Relaxed point defects in Ge3N4 (P31c)

Each is one defect in a periodic cell, named by the atoms that it adds and removes. Nearby atoms may have rearranged, and its site needn't be the most stable one. Unless it was free, the lattice is the bulk crystal's, which may come from another functional.

Fe in place of one Ge atom (FeGe35N48, charge +2, atomic moments summing to 1.9 μB), loosely relaxed in HSE06:
84
Lattice="4.1073 -7.114 5.9397 -8.2146 0 5.9397 -4.1073 -7.114 -5.9397" pbc="T T T"
N -4.125 -7.102 -4.154
N -2.788 -9.376 -2.724
N -6.717 -7.082 -2.709
N -2.808 -4.84 -2.711
N -9.318 -6.802 -1.357
N -1.124 -6.818 -1.381
N -5.835 -4.687 -1.37
N -1.243 -2.734 -1.358
N -1.76 -11.726 -1.31
N -5.311 -9.893 -1.341
Ge -3.758 -8.94 -1.241
N -4.089 -7.147 -1.168
Ge -5.828 -6.526 -1.195
Ge -2.73 -5.918 -1.209
Fe -1.383 -10.614 0.009
Ge -6.543 -10.168 0.002
Ge -8.457 -7.702 -0.004
Ge -0.263 -7.604 0.012
Ge -5.522 -3.481 0
Ge -2.439 -3.054 0
N -2.676 -9.442 0.263
N -6.723 -7.129 0.267
N -2.799 -4.846 0.26
N -1.276 -11.435 1.561
N -5.829 -9.56 1.595
N -9.331 -7.404 1.596
N -1.099 -7.424 1.628
N -5.342 -4.381 1.606
N -1.766 -2.447 1.613
Ge -10.928 -8.29 1.743
Ge 0.363 -12.436 1.752
Ge -2.695 -8.302 1.821
Ge -5.83 -7.729 1.762
N -4.089 -7.133 1.769
Ge -3.764 -5.315 1.76
Ge -1.74 -0.622 1.771
N -4.129 -11.868 2.606
N -8.226 -4.736 2.599
N 0.009 -4.736 2.623
Ge -8.456 -6.523 2.945
Ge 1.672 -4.04 2.927
Ge -4.357 -13.662 2.969
Ge -2.489 -11.191 3.014
Ge -5.551 -10.752 2.958
Ge -0.248 -6.515 2.997
Ge -6.546 -4.063 2.962
Ge -9.641 -3.63 2.982
Ge -1.429 -3.636 2.97
N -6.929 -11.944 3.241
N -2.818 -9.404 3.249
N -6.734 -7.12 3.23
N 1.506 -7.046 3.232
N -2.777 -4.862 3.228
N -6.926 -2.278 3.23
N -5.37 -9.85 4.57
N -1.116 -6.816 4.585
N -5.889 -4.673 4.581
Ge -6.812 -13.04 4.718
N -4.111 -7.113 4.74
Ge -5.835 -6.5 4.715
Ge -2.718 -5.92 4.736
Ge -7.877 -1.806 4.732
Ge -3.784 -8.908 4.752
Ge 2.384 -6.531 4.76
N -8.294 -9.489 5.647
N 0.003 -9.483 5.57
N -4.099 -2.372 5.57
Ge -6.511 -10.181 5.949
Ge -0.255 -7.703 5.944
Ge -5.527 -3.474 5.927
N -6.949 -11.942 6.18
N -2.798 -9.396 6.203
N -6.723 -7.164 6.183
N 1.478 -7.101 6.219
N -2.801 -4.842 6.204
N -6.893 -2.258 6.2
N -5.333 -4.37 7.543
N -5.94 -9.549 7.571
N -1.112 -7.43 7.553
Ge -2.713 -8.319 7.702
Ge -5.831 -7.712 7.708
N -4.105 -7.123 7.712
Ge -3.764 -5.322 7.692
N -4.103 -7.105 10.699

Fe in place of one Ge atom (FeGe35N48, charge +1, atomic moments summing to 2.9 μB), loosely relaxed in HSE06:
84
Lattice="4.1073 -7.114 5.9397 -8.2146 0 5.9397 -4.1073 -7.114 -5.9397" pbc="T T T"
N -4.101 -7.133 -4.163
N -2.777 -9.39 -2.706
N -6.719 -7.106 -2.712
N -2.805 -4.845 -2.721
N -9.31 -6.813 -1.363
N -1.117 -6.801 -1.377
N -5.859 -4.675 -1.38
N -1.229 -2.755 -1.36
N -1.725 -11.803 -1.317
N -5.3 -9.882 -1.341
Ge -3.743 -8.916 -1.215
N -4.102 -7.121 -1.192
Ge -5.834 -6.511 -1.211
Ge -2.73 -5.912 -1.217
Fe -1.388 -10.589 -0.02
Ge -6.53 -10.171 -0.001
Ge -8.45 -7.709 -0.008
Ge -0.264 -7.608 0.016
Ge -5.524 -3.484 -0.012
Ge -2.43 -3.056 0.001
N -2.689 -9.343 0.255
N -6.718 -7.127 0.26
N -2.797 -4.845 0.26
N -1.253 -11.501 1.557
N -5.84 -9.559 1.601
N -9.318 -7.426 1.6
N -1.1 -7.399 1.632
N -5.338 -4.37 1.601
N -1.753 -2.457 1.615
Ge 0.346 -12.453 1.744
Ge -10.916 -8.32 1.753
Ge -2.702 -8.287 1.789
Ge -5.829 -7.724 1.759
N -4.099 -7.108 1.786
Ge -3.761 -5.304 1.764
Ge -1.724 -0.627 1.769
N -4.115 -11.869 2.6
N -8.219 -4.743 2.59
N 0.03 -4.743 2.64
Ge -8.456 -6.529 2.949
Ge -4.348 -13.66 2.963
Ge -2.454 -11.189 2.958
Ge -5.535 -10.758 2.956
Ge -0.23 -6.524 2.999
Ge -6.542 -4.071 2.958
Ge 1.7 -4.061 2.973
Ge -9.64 -3.64 2.971
Ge -1.406 -3.639 2.978
N -6.909 -11.958 3.24
N -2.819 -9.402 3.224
N -6.73 -7.12 3.231
N 1.504 -7.103 3.238
N -2.766 -4.859 3.232
N -6.914 -2.286 3.225
N -5.364 -9.853 4.568
N -1.107 -6.819 4.588
N -5.874 -4.678 4.575
Ge -6.806 -13.048 4.723
Ge -3.772 -8.919 4.734
N -4.104 -7.119 4.747
Ge 2.402 -6.55 4.747
Ge -5.83 -6.508 4.719
Ge -2.709 -5.924 4.735
Ge -7.862 -1.824 4.732
N -8.266 -9.459 5.633
N 0.008 -9.493 5.567
N -4.091 -2.38 5.569
Ge -6.518 -10.192 5.944
Ge -0.242 -7.712 5.941
Ge -5.514 -3.49 5.933
N -6.906 -11.963 6.194
N -2.791 -9.391 6.195
N -6.721 -7.141 6.192
N 1.495 -7.14 6.207
N -2.798 -4.845 6.204
N -6.88 -2.28 6.201
N -1.105 -7.435 7.549
N -5.913 -9.558 7.556
N -5.324 -4.372 7.554
Ge -2.708 -8.322 7.698
Ge -5.831 -7.722 7.703
N -4.101 -7.128 7.715
Ge -3.758 -5.326 7.698
N -4.083 -7.132 10.694

Fe in place of one Ge atom (FeGe35N48, atomic moments summing to 3.8 μB), loosely relaxed in HSE06:
84
Lattice="4.1073 -7.114 5.9397 -8.2146 0 5.9397 -4.1073 -7.114 -5.9397" pbc="T T T"
N -4.103 -7.121 -4.16
N -2.815 -9.398 -2.72
N -6.727 -7.102 -2.705
N -2.787 -4.85 -2.702
N -1.738 -11.817 -1.403
N -9.324 -6.806 -1.357
N -1.116 -6.798 -1.358
N -1.228 -2.762 -1.351
N -5.315 -9.877 -1.348
N -5.896 -4.666 -1.337
Ge -3.757 -8.905 -1.217
N -4.113 -7.104 -1.195
Ge -5.842 -6.498 -1.204
Ge -2.723 -5.911 -1.202
Fe -1.419 -10.587 -0.035
Ge -6.535 -10.165 0
Ge -8.459 -7.702 -0.005
Ge -0.266 -7.667 0.013
Ge -5.534 -3.473 0.006
Ge -2.438 -3.048 0.004
N -2.74 -9.324 0.25
N -6.726 -7.128 0.265
N -2.809 -4.837 0.271
N -1.23 -11.483 1.627
N -5.861 -9.556 1.611
N -9.316 -7.436 1.611
N -1.117 -7.411 1.623
N -5.338 -4.352 1.618
N -1.766 -2.443 1.617
Ge 0.324 -12.428 1.775
Ge -10.927 -8.313 1.758
Ge -2.72 -8.295 1.779
Ge -5.839 -7.721 1.767
N -4.114 -7.101 1.799
Ge -3.77 -5.301 1.773
Ge -1.728 -0.606 1.764
N -4.106 -11.853 2.616
N 0.003 -4.752 2.598
N -8.218 -4.746 2.595
Ge -4.353 -13.64 2.972
Ge -2.427 -11.178 2.972
Ge -5.531 -10.751 2.971
Ge -8.467 -6.53 2.966
Ge -0.245 -6.533 2.98
Ge -6.551 -4.064 2.964
Ge 1.677 -4.074 2.953
Ge -9.64 -3.64 2.973
Ge -1.411 -3.637 2.972
N -6.901 -11.962 3.24
N -2.826 -9.39 3.235
N 1.469 -7.157 3.237
N -6.734 -7.105 3.236
N -2.782 -4.847 3.241
N -6.92 -2.276 3.23
N -5.362 -9.859 4.585
N -1.112 -6.808 4.587
N -5.88 -4.673 4.575
Ge -6.826 -13.038 4.739
Ge -3.781 -8.916 4.741
Ge -5.84 -6.504 4.731
Ge 2.38 -6.527 4.715
Ge -2.715 -5.918 4.74
Ge -7.874 -1.812 4.735
N -4.111 -7.112 4.76
N -8.227 -9.456 5.547
N -0.002 -9.485 5.576
N -4.095 -2.372 5.559
Ge -0.246 -7.699 5.942
Ge -5.519 -3.477 5.924
Ge -6.55 -10.183 5.951
N -6.905 -11.965 6.217
N -2.793 -9.372 6.205
N -6.731 -7.132 6.2
N 1.492 -7.133 6.196
N -2.802 -4.84 6.21
N -6.882 -2.265 6.196
N -5.337 -4.363 7.532
N -5.885 -9.565 7.554
N -1.108 -7.42 7.554
Ge -2.716 -8.304 7.706
Ge -5.843 -7.732 7.702
N -4.114 -7.115 7.725
Ge -3.772 -5.311 7.706
N -4.103 -7.126 10.691

Fe in place of one Ge atom (FeGe35N48, charge -1, atomic moments summing to 4.6 μB), relaxed in HSE06:
84
Lattice="4.1073 -7.114 5.9397 -8.2146 0 5.9397 -4.1073 -7.114 -5.9397" pbc="T T T"
N -4.096 -7.121 -4.164
N -2.846 -9.407 -2.72
N -6.733 -7.109 -2.699
N -2.773 -4.851 -2.7
N -1.748 -11.852 -1.442
N -5.337 -9.869 -1.36
N -9.332 -6.805 -1.355
N -1.22 -2.773 -1.353
N -1.104 -6.794 -1.349
N -5.926 -4.664 -1.319
Ge -3.768 -8.908 -1.194
N -4.115 -7.095 -1.205
Ge -5.843 -6.494 -1.202
Ge -2.711 -5.915 -1.199
Fe -1.433 -10.621 -0.016
Ge -6.539 -10.161 -0.003
Ge -8.463 -7.699 -0.001
Ge -0.235 -7.711 0.001
Ge -5.534 -3.47 0.009
Ge -2.437 -3.045 0.001
N -2.82 -9.339 0.27
N -6.728 -7.127 0.268
N -2.818 -4.832 0.269
N -5.893 -9.555 1.622
N -9.31 -7.447 1.623
N -1.127 -7.406 1.6
N -5.332 -4.342 1.622
N -1.77 -2.438 1.615
N -1.241 -11.532 1.661
Ge 0.326 -12.422 1.778
Ge -10.929 -8.319 1.768
Ge -2.727 -8.305 1.75
Ge -5.84 -7.72 1.773
N -4.12 -7.096 1.811
Ge -3.771 -5.303 1.776
Ge -1.725 -0.597 1.764
N -4.105 -11.854 2.606
N -0.007 -4.758 2.571
N -8.209 -4.749 2.594
Ge -4.357 -13.635 2.975
Ge -2.425 -11.178 2.974
Ge -5.525 -10.75 2.975
Ge -8.464 -6.532 2.978
Ge -0.25 -6.543 2.957
Ge -6.547 -4.062 2.966
Ge 1.666 -4.083 2.96
Ge -9.631 -3.638 2.961
Ge -1.409 -3.637 2.966
N -6.887 -11.971 3.236
N -2.802 -9.381 3.233
N 1.447 -7.207 3.237
N -6.726 -7.096 3.243
N -2.787 -4.841 3.242
N -6.919 -2.274 3.23
N -5.318 -9.88 4.587
N -1.106 -6.797 4.583
N -5.866 -4.665 4.572
Ge -6.839 -13.03 4.747
Ge -3.763 -8.916 4.73
Ge -5.836 -6.498 4.745
Ge 2.362 -6.528 4.696
Ge -2.713 -5.915 4.739
Ge -7.875 -1.806 4.735
N -4.106 -7.11 4.766
N -8.171 -9.451 5.538
N -0.002 -9.485 5.57
N -4.098 -2.365 5.551
Ge -6.554 -10.159 5.933
Ge -0.245 -7.698 5.938
Ge -5.518 -3.471 5.924
N -6.886 -11.961 6.226
N -2.779 -9.355 6.206
N -6.729 -7.059 6.23
N 1.494 -7.147 6.192
N -2.808 -4.836 6.21
N -6.879 -2.259 6.194
N -5.833 -9.563 7.535
N -5.335 -4.341 7.534
N -1.105 -7.421 7.555
Ge -2.719 -8.295 7.709
Ge -5.844 -7.73 7.696
N -4.114 -7.103 7.734
Ge -3.778 -5.299 7.713
N -4.112 -7.128 10.689

Fe in place of one Ge atom (FeGe35N48, charge -2, atomic moments summing to 3.7 μB), loosely relaxed in HSE06:
84
Lattice="4.1073 -7.114 5.9397 -8.2146 0 5.9397 -4.1073 -7.114 -5.9397" pbc="T T T"
N -4.09 -7.121 -4.17
N -2.866 -9.418 -2.722
N -6.742 -7.121 -2.693
N -2.773 -4.849 -2.699
N -1.673 -11.921 -1.533
N -5.334 -9.865 -1.355
N -9.339 -6.803 -1.349
N -1.103 -6.774 -1.339
N -5.955 -4.658 -1.306
N -1.214 -2.786 -1.349
Ge -3.752 -8.906 -1.167
N -4.123 -7.084 -1.216
Ge -5.846 -6.486 -1.205
Ge -2.717 -5.911 -1.2
Fe -1.418 -10.642 -0.085
Ge -6.536 -10.159 -0.002
Ge -8.462 -7.695 0
Ge -0.236 -7.723 0
Ge -5.539 -3.467 0.009
Ge -2.437 -3.043 0.004
N -2.837 -9.314 0.289
N -6.727 -7.122 0.272
N -2.823 -4.828 0.273
N -5.917 -9.551 1.634
N -9.302 -7.463 1.632
N -1.134 -7.397 1.599
N -5.329 -4.33 1.626
N -1.768 -2.435 1.618
N -1.259 -11.561 1.672
Ge -2.732 -8.306 1.748
Ge 0.303 -12.404 1.776
Ge -10.932 -8.325 1.776
Ge -5.839 -7.714 1.777
N -4.125 -7.083 1.836
Ge -3.772 -5.296 1.783
Ge -1.721 -0.587 1.766
N -4.107 -11.848 2.605
N -8.211 -4.751 2.589
N -0.01 -4.766 2.57
Ge -4.36 -13.624 2.981
Ge -2.416 -11.173 2.959
Ge -5.523 -10.749 2.98
Ge -0.252 -6.552 2.955
Ge -8.469 -6.534 2.986
Ge -6.55 -4.065 2.962
Ge 1.669 -4.094 2.961
Ge -9.636 -3.64 2.955
Ge -1.4 -3.632 2.972
N -6.873 -11.984 3.234
N -2.792 -9.373 3.246
N 1.42 -7.274 3.243
N -6.723 -7.08 3.244
N -2.788 -4.831 3.249
N -6.917 -2.277 3.23
N -5.302 -9.895 4.595
N -1.107 -6.79 4.589
N -5.86 -4.662 4.564
Ge -3.761 -8.918 4.732
Ge 2.362 -6.556 4.672
Ge -2.715 -5.911 4.744
Ge -7.869 -1.818 4.74
Ge -6.854 -13.027 4.758
N -4.107 -7.109 4.78
Ge -5.838 -6.495 4.754
N -8.134 -9.414 5.462
N -4.092 -2.358 5.537
N -0.003 -9.484 5.573
Ge -6.572 -10.154 5.927
Ge -0.247 -7.697 5.941
Ge -5.508 -3.467 5.915
N -6.856 -11.966 6.242
N -2.776 -9.345 6.213
N 1.495 -7.158 6.186
N -6.736 -7.023 6.246
N -2.814 -4.832 6.216
N -6.872 -2.264 6.196
N -5.82 -9.565 7.527
N -5.334 -4.327 7.519
N -1.106 -7.419 7.561
Ge -2.724 -8.288 7.715
Ge -5.853 -7.736 7.692
N -4.123 -7.099 7.744
Ge -3.79 -5.291 7.725
N -4.107 -7.149 10.694

Fe in place of one Ge atom (FeGe35N48, charge -4, atomic moments summing to 3.7 μB), loosely relaxed in HSE06:
84
Lattice="4.1073 -7.114 5.9397 -8.2146 0 5.9397 -4.1073 -7.114 -5.9397" pbc="T T T"
N -4.083 -7.123 -4.157
N -2.833 -9.411 -2.704
N -6.742 -7.125 -2.682
N -2.787 -4.834 -2.689
N -1.686 -11.918 -1.536
N -5.333 -9.854 -1.366
N -1.213 -2.776 -1.366
N -9.335 -6.794 -1.35
N -1.101 -6.772 -1.341
N -5.971 -4.654 -1.31
Ge -3.751 -8.903 -1.166
N -4.12 -7.08 -1.205
Ge -5.846 -6.481 -1.196
Ge -2.714 -5.907 -1.194
Fe -1.423 -10.642 -0.084
Ge -6.533 -10.167 -0.009
Ge -8.459 -7.695 -0.003
Ge -0.235 -7.727 -0.007
Ge -5.545 -3.466 0.005
Ge -2.432 -3.046 -0.004
N -2.861 -9.331 0.304
N -6.727 -7.115 0.284
N -2.786 -4.836 0.287
N -5.934 -9.552 1.632
N -9.297 -7.471 1.632
N -1.129 -7.402 1.595
N -5.331 -4.343 1.613
N -1.773 -2.43 1.612
N -1.267 -11.588 1.664
Ge -2.729 -8.305 1.749
Ge 0.307 -12.407 1.78
Ge -10.926 -8.329 1.781
Ge -5.836 -7.719 1.789
N -4.121 -7.088 1.848
Ge -3.766 -5.298 1.781
Ge -1.717 -0.586 1.773
N -4.11 -11.843 2.584
N -0.013 -4.759 2.554
N -8.214 -4.748 2.571
Ge -9.64 -3.638 2.946
Ge -4.358 -13.624 2.977
Ge -2.417 -11.174 2.951
Ge -5.531 -10.751 2.973
Ge -8.465 -6.533 2.983
Ge -0.251 -6.548 2.951
Ge -6.549 -4.06 2.955
Ge 1.667 -4.09 2.953
Ge -1.409 -3.629 2.966
N -6.891 -11.97 3.245
N 1.416 -7.28 3.249
N -6.879 -2.267 3.244
N -2.755 -9.369 3.251
N -6.724 -7.085 3.257
N -2.804 -4.814 3.26
N -5.299 -9.899 4.588
N -1.105 -6.79 4.581
N -5.872 -4.661 4.563
Ge -3.758 -8.92 4.725
Ge 2.357 -6.553 4.675
Ge -2.714 -5.911 4.747
Ge -7.867 -1.814 4.736
Ge -6.853 -13.027 4.762
N -4.108 -7.11 4.79
Ge -5.838 -6.492 4.766
N -8.139 -9.415 5.437
N -4.092 -2.361 5.521
N -0.005 -9.489 5.557
Ge -6.578 -10.157 5.913
Ge -0.243 -7.697 5.936
Ge -5.514 -3.463 5.909
N -2.794 -9.36 6.222
N 1.495 -7.144 6.195
N -2.781 -4.843 6.23
N -6.89 -2.277 6.207
N -6.846 -11.969 6.251
N -6.746 -7.017 6.257
N -5.836 -9.567 7.515
N -5.335 -4.328 7.512
N -1.102 -7.422 7.556
Ge -2.721 -8.286 7.718
Ge -5.855 -7.74 7.697
Ge -3.788 -5.293 7.722
N -4.127 -7.103 7.754
N -4.113 -7.144 10.705

Fe in place of one Ge atom (FeGe35N48, charge -3, atomic moments summing to 3 μB), loosely relaxed in HSE06:
84
Lattice="4.1073 -7.114 5.9397 -8.2146 0 5.9397 -4.1073 -7.114 -5.9397" pbc="T T T"
N -4.085 -7.122 -4.164
N -2.851 -9.416 -2.714
N -6.742 -7.124 -2.687
N -2.778 -4.841 -2.694
N -1.672 -11.922 -1.537
N -5.333 -9.862 -1.36
N -1.213 -2.783 -1.354
N -9.337 -6.798 -1.35
N -1.101 -6.77 -1.338
N -5.965 -4.656 -1.306
Ge -3.753 -8.904 -1.168
N -4.121 -7.082 -1.214
Ge -5.846 -6.483 -1.201
Ge -2.716 -5.908 -1.197
Fe -1.42 -10.644 -0.082
Ge -6.534 -10.163 -0.005
Ge -8.462 -7.694 -0.001
Ge -0.236 -7.725 -0.003
Ge -5.543 -3.466 0.009
Ge -2.435 -3.043 0.002
N -2.842 -9.316 0.291
N -6.727 -7.118 0.276
N -2.808 -4.831 0.28
N -5.924 -9.551 1.633
N -9.3 -7.468 1.633
N -1.131 -7.398 1.599
N -5.329 -4.333 1.622
N -1.77 -2.431 1.616
N -1.266 -11.583 1.67
Ge -2.732 -8.303 1.746
Ge 0.306 -12.406 1.78
Ge -10.929 -8.328 1.778
Ge -5.838 -7.715 1.782
N -4.124 -7.084 1.84
Ge -3.769 -5.296 1.783
Ge -1.719 -0.585 1.768
N -4.108 -11.846 2.594
N -8.212 -4.75 2.578
N -0.012 -4.763 2.564
Ge -4.359 -13.624 2.979
Ge -2.417 -11.176 2.957
Ge -5.526 -10.749 2.977
Ge -0.25 -6.551 2.955
Ge -8.466 -6.534 2.985
Ge -6.55 -4.063 2.96
Ge 1.668 -4.095 2.959
Ge -9.636 -3.638 2.952
Ge -1.404 -3.631 2.969
N -6.88 -11.978 3.238
N -2.775 -9.372 3.243
N 1.417 -7.281 3.246
N -6.723 -7.082 3.25
N -6.899 -2.272 3.237
N -2.795 -4.825 3.255
N -5.301 -9.898 4.593
N -1.106 -6.79 4.587
N -5.867 -4.661 4.565
Ge -3.759 -8.92 4.726
Ge 2.359 -6.556 4.672
Ge -2.716 -5.912 4.746
Ge -7.868 -1.816 4.739
Ge -6.855 -13.027 4.759
N -4.108 -7.111 4.784
Ge -5.839 -6.494 4.76
N -8.138 -9.413 5.449
N -4.091 -2.359 5.529
N -0.005 -9.486 5.565
Ge -6.576 -10.153 5.921
Ge -0.244 -7.696 5.94
Ge -5.51 -3.464 5.912
N -6.855 -11.966 6.245
N -2.785 -9.351 6.216
N 1.496 -7.149 6.19
N -2.8 -4.838 6.222
N -6.88 -2.27 6.201
N -6.74 -7.019 6.252
N -5.827 -9.566 7.521
N -5.335 -4.326 7.517
N -1.106 -7.42 7.558
Ge -2.723 -8.287 7.717
Ge -5.855 -7.737 7.694
N -4.126 -7.1 7.749
Ge -3.79 -5.292 7.724
N -4.111 -7.148 10.7
